Relaxed structures from a DFT study of Sn on Ge's site at the intrinsic stacking fault on (111) in Ge (Fd-3m)

They can include metastable forms, forms that only their symmetry keeps from distorting, and reference structures, such as a clean host or a free molecule. Many lattices were held, and may come from another functional. Learned potentials proposed many of the starting structures, and made any amorphous part.

A periodic cell with the fault and a point defect at one site (191 Ge and 1 Sn atoms), relaxed in r2SCAN:
192
Lattice="12.0491 -6.9566 0 0 13.9131 0 0 0 26.2725" pbc="T T T"
Ge 6.023 -3.477 2.44
Ge 10.04 -3.481 2.441
Ge 4.018 0.002 2.441
Ge 8.034 0 2.442
Ge 2.012 3.476 2.441
Ge 6.029 3.48 2.44
Ge 10.045 3.477 2.441
Ge 0.001 6.953 2.44
Ge 4.018 6.956 2.442
Ge 8.034 6.959 2.441
Ge 2.007 10.433 2.441
Ge 0.002 -0.001 2.574
Ge 8.032 -4.636 3.262
Ge 2.027 -1.17 3.293
Ge 6.026 -1.159 3.262
Ge 10.042 -1.161 3.261
Ge 0.002 2.338 3.293
Ge 4.021 2.321 3.262
Ge 8.036 2.319 3.262
Ge 2.01 5.795 3.261
Ge 6.028 5.798 3.262
Ge 10.026 5.787 3.293
Ge 0.002 9.271 3.262
Ge 4.017 9.276 3.262
Ge 8.033 -4.637 5.722
Ge 2.023 -1.167 5.744
Ge 6.026 -1.16 5.722
Ge 10.042 -1.158 5.722
Ge 0.001 2.335 5.744
Ge 4.018 2.32 5.722
Ge 8.032 2.32 5.722
Ge 2.008 5.799 5.722
Ge 6.025 5.797 5.722
Ge 10.028 5.79 5.744
Ge 0.001 9.275 5.722
Ge 4.018 9.276 5.722
Ge 10.041 -5.796 6.543
Ge 8.035 -2.317 6.54
Ge 2.011 1.161 6.543
Ge 6.026 1.159 6.54
Ge 10.041 1.161 6.54
Ge 4.017 4.639 6.54
Ge 2.01 8.117 6.54
Ge 6.026 8.116 6.54
Ge 0.001 11.594 6.543
Ge 4.028 -2.324 6.556
Ge 0.001 4.65 6.556
Ge 8.024 4.633 6.556
Ge 10.039 -5.795 8.999
Ge 4.021 -2.321 9.008
Ge 8.032 -2.318 8.997
Ge 12.048 -2.311 9.008
Ge 2.008 1.161 8.999
Ge 6.023 1.16 8.997
Ge 10.039 1.161 8.997
Ge 4.015 4.639 8.997
Ge 8.026 4.636 9.008
Ge 2.007 8.117 8.997
Ge 6.023 8.117 8.997
Ge -0.001 11.594 8.999
Ge 6.029 -3.479 9.825
Ge 10.04 -3.476 9.82
Ge 0 0.001 9.818
Ge 4.017 0.001 9.82
Ge 8.032 0.002 9.819
Ge 2.008 3.481 9.82
Ge 6.02 3.477 9.825
Ge 10.04 3.479 9.82
Ge -0.001 6.963 9.825
Ge 4.016 6.958 9.819
Ge 8.031 6.958 9.82
Ge 2.008 10.436 9.82
Ge 6.026 -3.477 12.298
Ge 10.039 -3.476 12.295
Ge -0.001 0.002 12.294
Ge 4.016 0.003 12.295
Ge 8.032 0.002 12.295
Ge 2.008 3.48 12.295
Ge 6.022 3.48 12.298
Ge 10.041 3.48 12.295
Ge -0.001 6.961 12.299
Ge 4.015 6.959 12.295
Ge 8.032 6.96 12.295
Ge 2.007 10.437 12.295
Ge 10.039 -5.795 13.12
Ge 4.014 -2.317 13.117
Ge 8.032 -2.316 13.122
Ge 12.047 -2.318 13.117
Ge 2.006 1.161 13.12
Ge 6.023 1.16 13.122
Ge 10.038 1.162 13.122
Ge 4.013 4.64 13.122
Ge 8.031 4.64 13.117
Ge 12.047 4.64 13.12
Ge 2.007 8.118 13.122
Ge 6.022 8.116 13.122
Ge 10.04 -5.795 15.595
Ge 4.013 -2.316 15.59
Ge 8.032 -2.317 15.596
Ge 12.048 -2.32 15.59
Ge 2.007 1.161 15.595
Ge 6.023 1.161 15.596
Ge 10.039 1.161 15.596
Ge 4.015 4.64 15.596
Ge 8.034 4.641 15.59
Ge 12.048 4.64 15.595
Ge 2.007 8.118 15.596
Ge 6.023 8.117 15.596
Ge 6.02 -3.474 16.411
Ge 10.041 -3.476 16.416
Ge -0.001 0.002 16.418
Ge 4.015 0.002 16.417
Ge 8.032 0.002 16.419
Ge 2.007 3.48 16.416
Ge 6.028 3.483 16.411
Ge 10.04 3.481 16.416
Ge -0.001 6.954 16.411
Ge 4.016 6.959 16.419
Ge 8.033 6.958 16.416
Ge 2.008 10.438 16.416
Ge 12.048 -6.956 18.875
Ge 6.016 -3.474 18.864
Ge 10.039 -3.478 18.872
Ge 4.015 0.001 18.872
Ge 8.031 0.001 18.875
Ge 12.048 -0.008 18.864
Ge 2.007 3.478 18.872
Ge 6.03 3.483 18.865
Ge 10.04 3.479 18.872
Ge 4.015 6.957 18.875
Ge 8.032 6.958 18.872
Ge 2.006 10.435 18.872
Ge 8.023 -4.632 19.676
Ge 2.008 -1.159 19.694
Ge 6.022 -1.157 19.691
Ge 10.04 -1.16 19.691
Ge -0.001 2.32 19.693
Ge 4.025 2.325 19.676
Ge 8.033 2.32 19.691
Ge 2.008 5.796 19.691
Ge 6.025 5.799 19.691
Ge 10.04 5.798 19.693
Ge -0.001 9.266 19.676
Ge 4.014 9.277 19.691
Ge 8.018 -4.63 22.128
Ge 4.031 2.327 22.129
Ge 0 9.258 22.129
Ge 2.01 -1.161 22.154
Ge 6.024 -1.157 22.151
Ge 10.039 -1.161 22.151
Ge 0 2.32 22.154
Ge 8.035 2.318 22.151
Ge 2.01 5.795 22.151
Ge 6.025 5.799 22.151
Ge 10.039 5.796 22.154
Ge 4.014 9.274 22.151
Ge 10.02 -5.785 22.943
Ge 2.03 1.171 22.944
Ge 0.001 11.569 22.944
Ge 4.018 -2.32 22.971
Ge 8.03 -2.318 22.97
Ge 6.027 1.161 22.97
Ge 10.041 1.156 22.97
Ge 0 4.639 22.971
Ge 4.019 4.639 22.97
Ge 8.032 4.637 22.971
Ge 2.008 8.113 22.97
Ge 6.022 8.118 22.97
Ge 9.935 -5.737 25.389
Ge 4.015 -2.318 25.431
Ge 8.017 -2.305 25.431
Ge 10.037 1.136 25.431
Ge 2.116 1.22 25.389
Ge 6.047 1.165 25.431
Ge 0.001 4.633 25.43
Ge 8.037 4.639 25.43
Ge 4.034 4.652 25.431
Ge 2.014 8.093 25.431
Ge 6.004 8.121 25.431
Ge 0.001 11.47 25.388
Ge 6.021 -3.476 26.252
Ge 10.022 -3.451 26.25
Sn 0.001 -0.001 26.254
Ge 4.053 0.003 26.25
Ge 8.034 -0.001 26.254
Ge 10.028 3.445 26.25
Ge 2.031 3.506 26.25
Ge 6.031 3.481 26.252
Ge 0.001 6.95 26.252
Ge 4.018 6.956 26.254
Ge 7.999 6.96 26.25
Ge 2.024 10.402 26.25
